Relaxed structures from a DFT study of Sn on Si's site next to interstitial F in SiO2 (P3221)

They can include metastable forms, forms that only their symmetry keeps from distorting, and reference structures, such as a clean host or a free molecule. Many lattices were held, and may come from another functional. Learned potentials proposed many of the starting structures, and made any amorphous part.

A supercell with the defect (1 F, 96 O, 47 Si and 1 Sn atoms, net moment 1 μB), relaxed in HSE06:
145
Lattice="-12.2981 4.2602 0 -2.4596 -12.7805 0 7.3788 4.2602 10.8321" pbc="T T T"
Si -6.055 -10.542 0.024
Si -8.459 -6.284 0.044
Si -8.509 2.233 0.028
O -2.208 -5.978 0.529
O -6.993 -6.029 0.646
O -11.673 -5.891 0.565
O -4.639 -1.806 0.63
O -12 2.508 0.623
O -4.591 -10.342 0.661
O -9.579 -1.787 0.662
O -7.057 2.48 0.66
O -12.063 -2.552 1.051
O -7.102 -2.505 1.141
O -2.172 -2.495 1.138
O -4.578 -6.753 1.168
O -9.538 1.756 1.167
O -4.597 1.764 1.195
O -9.384 -6.81 1.262
O -2.16 -11.096 1.376
Si -1.217 -6.527 1.683
Si -10.87 -6.516 1.815
Si -6.026 -6.528 1.834
Si -8.547 -2.264 1.806
Si -3.63 -2.281 1.796
Si -11.004 2.004 1.788
Si -6.054 1.997 1.828
Si -3.649 -10.8 1.896
O -1.711 -7.921 2.333
O -11.551 -7.873 2.359
O -11.521 0.612 2.404
O -6.549 -7.907 2.481
O -4.119 -3.657 2.475
O -9.037 -3.645 2.469
O -6.58 0.62 2.465
O -1.754 0.627 2.546
O -1.109 -5.415 2.853
O 1.36 -1.13 2.938
O -3.622 -9.624 3.008
O -10.845 -5.458 3.035
O -5.982 -5.411 2.996
O -3.598 -1.159 2.955
O -8.462 -1.134 2.955
O -5.995 3.131 2.971
Si -2.606 -8.498 3.548
Si -0.183 -4.287 3.531
Si -10.002 4.292 3.545
Si -7.508 -8.524 3.624
Si -9.944 -4.273 3.644
Si -5.065 -4.255 3.64
Si -7.53 0.003 3.613
Si -2.693 -0.037 3.666
O -3.47 -7.296 4.166
O -1.105 -3.135 4.171
O -8.472 1.146 4.241
O 1.376 1.162 4.222
O -8.444 -7.38 4.262
O -10.906 -3.147 4.267
O -6.005 -3.111 4.271
O -3.64 1.081 4.33
O -1.638 -9.103 4.69
O 0.722 -4.917 4.705
O -9.046 3.672 4.686
O -8.992 -4.863 4.805
O -4.162 -4.869 4.83
O -1.772 -0.687 4.818
O -6.597 -0.611 4.775
O -4.137 3.614 4.791
Si -8.518 -6.268 5.427
Si -3.603 -6.269 5.393
Si 1.275 -6.26 5.393
Si -1.213 -2.084 5.39
Si -6.104 -1.994 5.435
Si -8.56 2.299 5.366
Si 1.317 2.299 5.362
Si -3.668 2.227 5.465
O 2.769 2.52 6.023
O -7.112 2.568 6.018
O -7.06 -6.057 6.078
O -2.188 -6.005 6.105
O -4.66 -1.771 6.113
O 0.22 -1.815 6.068
O -9.593 -1.692 6.058
O -2.211 2.435 6.111
O -4.615 -6.928 6.467
O -2.228 -2.686 6.487
O -7.165 -2.472 6.547
O 2.714 -2.436 6.516
O 0.301 1.833 6.52
O 0.278 -6.761 6.555
O -4.693 1.771 6.623
O -7.083 6.023 6.572
Si -6.045 -6.688 7.153
Si -1.153 -6.506 7.235
Si -3.616 -2.312 7.214
Si -8.594 -2.192 7.223
Si 1.278 -2.234 7.212
Si -6.166 2.036 7.21
Si -1.13 2.009 7.227
Si 3.753 2.016 7.198
O -6.766 0.679 7.822
O -4.173 4.736 7.775
O -1.655 -7.886 7.887
O 3.205 -7.839 7.872
O -4.167 -3.682 7.883
O 0.825 -3.622 7.895
O -1.528 0.617 7.922
O 3.223 0.647 7.857
O -3.318 -1.206 8.333
O 1.336 -1.085 8.343
O -5.857 -5.656 8.376
O -1.048 -5.389 8.393
O 3.73 -5.339 8.4
O -6.108 3.122 8.401
O -1.07 3.144 8.373
O 3.821 3.141 8.351
F -5.772 -1.753 8.773
Si 2.293 -8.512 9.017
Si -5.018 -4.452 8.983
Si -0.102 -4.262 9.047
Si 4.536 -4.071 8.995
Si -2.484 -0.039 9.038
Si 2.249 0.062 9.007
Si -5.092 4.214 8.999
Si -0.138 4.272 9.035
O 3.567 -2.861 9.466
O -3.485 1.075 9.639
O 1.299 1.223 9.593
O 1.349 -7.406 9.702
O -6.227 -3.533 9.702
O -1.044 -3.136 9.708
O -5.962 5.397 9.654
O -1.085 5.408 9.671
O -4.126 3.582 10.121
O 5.705 3.624 10.149
O -4.091 -4.893 10.212
O 0.829 -4.896 10.202
O -1.604 -0.638 10.249
O 0.774 3.681 10.226
O 3.121 -0.481 10.257
O 5.278 -4.409 10.39
Si 3.677 -1.905 10.776
Sn -6.085 -1.77 10.773
Si -3.618 2.205 10.783
Si 1.277 2.272 10.82
Si 6.221 2.253 10.812
